Relaxed structures from a DFT study of the etch step (*Ge)2(*GeH)Si(OH) + HF(g) → (*Ge)2(*GeH)SiF + H2O(g) (HF replacing OH) on Si0.5Ge0.5(100), with OH on each dimer's Si and H on its Ge, on alternate sides of the row

They can include metastable forms, forms that only their symmetry keeps from distorting, and reference structures, such as a clean host or a free molecule. Many lattices were held, and may come from another functional. Learned potentials proposed many of the starting structures, and made any amorphous part.

A slab (1 F, 28 Ge, 25 H, 4 O and 28 Si atoms), relaxed in r2SCAN+rVV10 with the first 32 atoms held:
86
Lattice="11.0667 0 0 0 11.0667 0 0 0 25" pbc="T T F"
H 3.598 0.842 6.015
H 9.121 0.841 6.005
H 4.704 1.916 6.021
H 10.257 1.954 6.036
H 0.807 3.582 6.037
H 6.372 3.599 6.016
H 1.93 4.685 6.029
H 7.483 4.721 6.046
H 9.133 6.326 6.044
H 3.584 6.371 6
H 4.724 7.489 6.036
H 10.237 7.505 6.044
H 0.831 9.102 6.049
H 6.342 9.119 6.042
H 1.928 10.234 6.016
H 7.467 10.225 6.018
Ge 2.767 0 6.959
Ge 8.3 0 6.959
Si 0 2.767 6.959
Ge 5.533 2.767 6.959
Ge 2.767 5.533 6.959
Si 8.3 5.533 6.959
Si 0 8.3 6.959
Si 5.533 8.3 6.959
Si 1.383 1.383 8.343
Ge 6.917 1.383 8.343
Si 4.15 4.15 8.343
Ge 9.683 4.15 8.343
Si 1.383 6.917 8.343
Si 6.917 6.917 8.343
Ge 4.15 9.683 8.343
Ge 9.683 9.683 8.343
Si 2.72 2.811 9.676
Si 0.05 5.518 9.705
Ge 5.538 5.528 9.727
Ge 2.754 8.276 9.746
Si 8.255 8.302 9.69
Si 5.544 11.053 9.718
Ge 0.004 0.041 9.765
Ge 8.336 2.738 9.792
Ge 4.112 1.39 10.996
Ge 9.666 6.905 10.997
Si 1.364 4.135 11.134
Si 6.939 4.157 11.073
Si 1.397 9.697 11.07
Si 9.722 1.396 11.233
Ge 4.159 6.909 11.225
Ge 6.903 9.671 11.169
Ge 5.529 2.781 12.388
Si 8.285 5.537 12.37
Ge 11.06 8.318 12.393
Si 2.77 11.05 12.37
Si 0.043 2.763 12.576
Ge 2.724 5.488 12.629
Si 5.533 8.304 12.634
Ge 8.341 11.062 12.639
Si 1.455 1.289 13.821
Si 6.98 6.843 13.834
Si 4.083 9.756 13.843
Ge 6.831 1.429 13.945
Ge 9.641 4.22 13.871
Si 9.772 9.619 13.928
Ge 4.198 4.072 13.975
Ge 1.317 6.986 13.966
Si 5.008 0.416 15.123
Si 6.038 5.095 15.112
Si 10.524 6.061 15.125
Ge 8.783 7.787 15.126
Si 0.488 10.615 15.091
Ge 3.266 2.151 15.16
Ge 7.763 3.331 15.174
Ge 2.26 8.897 15.15
O 2.68 5.464 16.348
O 0.001 0.008 16.612
H 2.83 2.457 16.613
H 8.165 2.994 16.633
O 5.544 5.579 16.64
H 8.356 8.127 16.575
H 2.666 8.569 16.605
O 5.389 10.912 16.637
H 3.548 5.63 16.747
F 10.866 5.652 16.661
H 2.022 5.59 17.04
H 0.605 0.581 17.095
H 6.116 6.214 17.085
H 5.94 0.414 17.182

A slab (1 F, 28 Ge, 25 H, 4 O and 28 Si atoms), relaxed in r2SCAN+rVV10 with the first 32 atoms held:
86
Lattice="11.0667 0 0 0 11.0667 0 0 0 25" pbc="T T F"
H 3.598 0.842 6.015
H 9.121 0.841 6.005
H 4.704 1.916 6.021
H 10.257 1.954 6.036
H 0.807 3.582 6.037
H 6.372 3.599 6.016
H 1.93 4.685 6.029
H 7.483 4.721 6.046
H 9.133 6.326 6.044
H 3.584 6.371 6
H 4.724 7.489 6.036
H 10.237 7.505 6.044
H 0.831 9.102 6.049
H 6.342 9.119 6.042
H 1.928 10.234 6.016
H 7.467 10.225 6.018
Ge 2.767 0 6.959
Ge 8.3 0 6.959
Si 0 2.767 6.959
Ge 5.533 2.767 6.959
Ge 2.767 5.533 6.959
Si 8.3 5.533 6.959
Si 0 8.3 6.959
Si 5.533 8.3 6.959
Si 1.383 1.383 8.343
Ge 6.917 1.383 8.343
Si 4.15 4.15 8.343
Ge 9.683 4.15 8.343
Si 1.383 6.917 8.343
Si 6.917 6.917 8.343
Ge 4.15 9.683 8.343
Ge 9.683 9.683 8.343
Si 2.722 2.811 9.673
Si 0.054 5.516 9.706
Ge 5.532 5.531 9.729
Ge 2.754 8.277 9.744
Si 8.256 8.302 9.688
Si 5.544 11.054 9.721
Ge 0.003 0.04 9.766
Ge 8.331 2.742 9.791
Ge 4.11 1.395 10.999
Ge 9.665 6.902 10.996
Si 1.371 4.131 11.135
Si 6.931 4.16 11.072
Si 1.402 9.696 11.071
Si 9.721 1.4 11.227
Ge 4.155 6.915 11.23
Ge 6.901 9.665 11.167
Ge 5.527 2.784 12.395
Si 8.272 5.544 12.364
Ge 11.058 8.318 12.391
Si 2.769 11.053 12.373
Si 0.046 2.764 12.569
Ge 2.73 5.485 12.638
Si 5.535 8.301 12.641
Ge 8.342 11.06 12.623
Si 1.452 1.291 13.825
Ge 9.64 4.226 13.845
Si 6.971 6.833 13.847
Si 4.084 9.761 13.845
Ge 6.836 1.421 13.937
Si 9.773 9.627 13.918
Ge 4.229 4.096 14.001
Ge 1.301 6.978 13.977
Si 5.01 0.423 15.126
Si 10.471 6.078 15.123
Ge 8.76 7.818 15.111
Ge 2.265 8.893 15.15
Si 0.489 10.608 15.094
Ge 3.267 2.165 15.15
Ge 7.79 3.308 15.155
Si 6.083 5.08 15.175
H 2.821 2.48 16.604
H 8.221 2.938 16.595
H 8.36 8.165 16.559
H 2.67 8.559 16.603
O 5.37 10.925 16.642
O 11.064 11.041 16.619
O 5.708 5.496 16.724
O 10.632 5.7 16.77
H 0.218 5.03 17.005
H 0.679 0.293 17.218
H 5.902 0.425 17.209
H 6.485 5.636 17.289
H 9.22 5.609 17.538
F 8.337 5.567 17.91

A slab (1 F, 28 Ge, 25 H, 4 O and 28 Si atoms), relaxed in r2SCAN+rVV10 with the first 32 atoms held:
86
Lattice="11.0667 0 0 0 11.0667 0 0 0 25" pbc="T T F"
H 3.598 0.842 6.015
H 9.121 0.841 6.005
H 4.704 1.916 6.021
H 10.257 1.954 6.036
H 0.807 3.582 6.037
H 6.372 3.599 6.016
H 1.93 4.685 6.029
H 7.483 4.721 6.046
H 9.133 6.326 6.044
H 3.584 6.371 6
H 4.724 7.489 6.036
H 10.237 7.505 6.044
H 0.831 9.102 6.049
H 6.342 9.119 6.042
H 1.928 10.234 6.016
H 7.467 10.225 6.018
Ge 2.767 0 6.959
Ge 8.3 0 6.959
Si 0 2.767 6.959
Ge 5.533 2.767 6.959
Ge 2.767 5.533 6.959
Si 8.3 5.533 6.959
Si 0 8.3 6.959
Si 5.533 8.3 6.959
Si 1.383 1.383 8.343
Ge 6.917 1.383 8.343
Si 4.15 4.15 8.343
Ge 9.683 4.15 8.343
Si 1.383 6.917 8.343
Si 6.917 6.917 8.343
Ge 4.15 9.683 8.343
Ge 9.683 9.683 8.343
Si 2.721 2.81 9.675
Si 0.05 5.518 9.705
Ge 5.538 5.527 9.723
Ge 2.755 8.277 9.748
Si 8.254 8.304 9.691
Si 5.545 11.053 9.72
Ge 0.004 0.04 9.765
Ge 8.337 2.736 9.793
Ge 4.112 1.39 10.999
Ge 9.664 6.907 10.997
Si 1.363 4.131 11.132
Si 6.934 4.157 11.068
Si 1.402 9.701 11.073
Si 9.722 1.391 11.235
Ge 4.168 6.915 11.224
Ge 6.905 9.674 11.173
Ge 5.532 2.779 12.388
Si 8.272 5.544 12.362
Ge 11.046 8.336 12.391
Si 2.766 11.058 12.378
Si 0.044 2.758 12.574
Ge 2.73 5.49 12.615
Si 5.536 8.311 12.644
Ge 8.342 11.059 12.649
Si 1.454 1.298 13.835
Ge 9.62 4.21 13.839
Si 6.981 6.844 13.843
Ge 1.308 6.994 13.941
Si 4.079 9.763 13.852
Ge 6.83 1.429 13.953
Ge 4.208 4.08 13.972
Si 9.778 9.627 13.951
Si 4.999 0.429 15.133
Si 6.036 5.103 15.13
Si 10.525 6.025 15.093
Ge 8.798 7.776 15.133
Si 0.494 10.636 15.127
Ge 3.263 2.167 15.164
Ge 7.757 3.338 15.172
Ge 2.251 8.899 15.157
H 2.854 2.5 16.615
F 0.061 2.874 16.621
H 8.174 3.004 16.625
O 10.888 5.395 16.63
H 8.379 8.099 16.59
H 2.663 8.53 16.602
O 5.365 10.921 16.647
O 0.13 0.023 16.67
H 11.051 3.831 16.702
O 5.564 5.559 16.654
H 0.09 0.977 16.833
H 6.097 6.235 17.086
H 5.81 0.461 17.246
H 0.374 5.934 17.206

A slab (1 F, 28 Ge, 25 H, 4 O and 28 Si atoms), relaxed in r2SCAN+rVV10 with the first 32 atoms held:
86
Lattice="11.0667 0 0 0 11.0667 0 0 0 25" pbc="T T F"
H 3.598 0.842 6.015
H 9.121 0.841 6.005
H 4.704 1.916 6.021
H 10.257 1.954 6.036
H 0.807 3.582 6.037
H 6.372 3.599 6.016
H 1.93 4.685 6.029
H 7.483 4.721 6.046
H 9.133 6.326 6.044
H 3.584 6.371 6
H 4.724 7.489 6.036
H 10.237 7.505 6.044
H 0.831 9.102 6.049
H 6.342 9.119 6.042
H 1.928 10.234 6.016
H 7.467 10.225 6.018
Ge 2.767 0 6.959
Ge 8.3 0 6.959
Si 0 2.767 6.959
Ge 5.533 2.767 6.959
Ge 2.767 5.533 6.959
Si 8.3 5.533 6.959
Si 0 8.3 6.959
Si 5.533 8.3 6.959
Si 1.383 1.383 8.343
Ge 6.917 1.383 8.343
Si 4.15 4.15 8.343
Ge 9.683 4.15 8.343
Si 1.383 6.917 8.343
Si 6.917 6.917 8.343
Ge 4.15 9.683 8.343
Ge 9.683 9.683 8.343
Si 2.722 2.81 9.674
Si 0.054 5.516 9.707
Ge 5.534 5.53 9.729
Ge 2.755 8.275 9.745
Si 8.257 8.3 9.689
Si 5.545 11.053 9.721
Ge 0.003 0.041 9.766
Ge 8.331 2.743 9.791
Ge 4.113 1.393 10.999
Ge 9.665 6.901 10.998
Si 1.372 4.132 11.135
Si 6.932 4.16 11.075
Si 1.403 9.697 11.07
Si 9.721 1.402 11.227
Ge 4.158 6.915 11.229
Ge 6.902 9.663 11.167
Ge 5.523 2.787 12.398
Si 8.272 5.543 12.37
Ge 11.055 8.325 12.389
Si 2.771 11.051 12.372
Si 0.046 2.766 12.571
Ge 2.733 5.484 12.638
Si 5.534 8.3 12.642
Ge 8.339 11.064 12.621
Si 1.455 1.294 13.821
Si 6.969 6.835 13.85
Si 4.083 9.757 13.847
Ge 6.833 1.421 13.935
Ge 9.634 4.219 13.854
Si 9.767 9.63 13.915
Ge 4.225 4.095 14.01
Ge 1.299 6.983 13.965
Si 5.011 0.419 15.127
Si 10.479 6.07 15.112
Ge 8.763 7.818 15.107
Ge 2.253 8.9 15.149
Si 0.479 10.621 15.087
Ge 3.266 2.158 15.157
Ge 7.786 3.3 15.164
Si 6.086 5.078 15.176
O 11.053 -0.001 16.609
H 2.816 2.468 16.609
H 8.207 2.926 16.604
H 8.367 8.166 16.557
H 2.652 8.559 16.605
O 5.381 10.918 16.639
O 5.726 5.495 16.729
O 10.706 5.577 16.725
H 0.572 0.587 17.096
H 5.937 0.406 17.194
H 0.271 6.097 17.235
H 6.507 5.624 17.287
H 9.289 5.504 17.471
F 8.4 5.507 17.834

A slab (1 F, 28 Ge, 23 H, 3 O and 28 Si atoms), relaxed in r2SCAN+rVV10 with the first 32 atoms held:
83
Lattice="11.0667 0 0 0 11.0667 0 0 0 25" pbc="T T F"
H 3.598 0.842 6.015
H 9.121 0.841 6.005
H 4.704 1.916 6.021
H 10.257 1.954 6.036
H 0.807 3.582 6.037
H 6.372 3.599 6.016
H 1.93 4.685 6.029
H 7.483 4.721 6.046
H 9.133 6.326 6.044
H 3.584 6.371 6
H 4.724 7.489 6.036
H 10.237 7.505 6.044
H 0.831 9.102 6.049
H 6.342 9.119 6.042
H 1.928 10.234 6.016
H 7.467 10.225 6.018
Ge 2.767 0 6.959
Ge 8.3 0 6.959
Si 0 2.767 6.959
Ge 5.533 2.767 6.959
Ge 2.767 5.533 6.959
Si 8.3 5.533 6.959
Si 0 8.3 6.959
Si 5.533 8.3 6.959
Si 1.383 1.383 8.343
Ge 6.917 1.383 8.343
Si 4.15 4.15 8.343
Ge 9.683 4.15 8.343
Si 1.383 6.917 8.343
Si 6.917 6.917 8.343
Ge 4.15 9.683 8.343
Ge 9.683 9.683 8.343
Si 2.722 2.81 9.674
Si 0.051 5.516 9.705
Ge 5.538 5.528 9.727
Ge 2.754 8.275 9.746
Si 8.256 8.302 9.69
Si 5.546 11.052 9.719
Ge 0.003 0.04 9.766
Ge 8.334 2.738 9.792
Ge 4.113 1.39 10.996
Ge 9.664 6.902 10.997
Si 1.365 4.13 11.132
Si 6.936 4.158 11.075
Si 1.4 9.696 11.071
Si 9.72 1.396 11.232
Ge 4.164 6.914 11.225
Ge 6.905 9.67 11.17
Ge 5.532 2.777 12.392
Si 8.281 5.538 12.371
Ge 11.052 8.323 12.391
Si 2.771 11.051 12.371
Si 0.042 2.761 12.573
Ge 2.728 5.488 12.622
Si 5.537 8.306 12.639
Ge 8.342 11.061 12.639
Si 1.453 1.287 13.821
Si 6.979 6.841 13.842
Si 4.085 9.76 13.845
Ge 9.64 4.219 13.862
Si 9.771 9.618 13.934
Ge 6.834 1.427 13.952
Ge 4.212 4.082 13.979
Ge 1.307 6.985 13.955
Si 5.005 0.423 15.131
Si 6.048 5.096 15.139
Si 10.517 6.053 15.125
Ge 8.782 7.787 15.13
Ge 2.265 8.892 15.149
Si 0.489 10.612 15.096
Ge 3.26 2.161 15.156
Ge 7.77 3.329 15.171
O 11.063 0 16.613
H 2.816 2.489 16.603
H 8.184 2.983 16.622
F 10.858 5.622 16.642
H 8.355 8.133 16.577
H 2.675 8.543 16.596
O 5.369 10.92 16.645
O 5.583 5.542 16.665
H 0.602 0.553 17.119
H 6.142 6.176 17.125
H 5.891 0.429 17.211
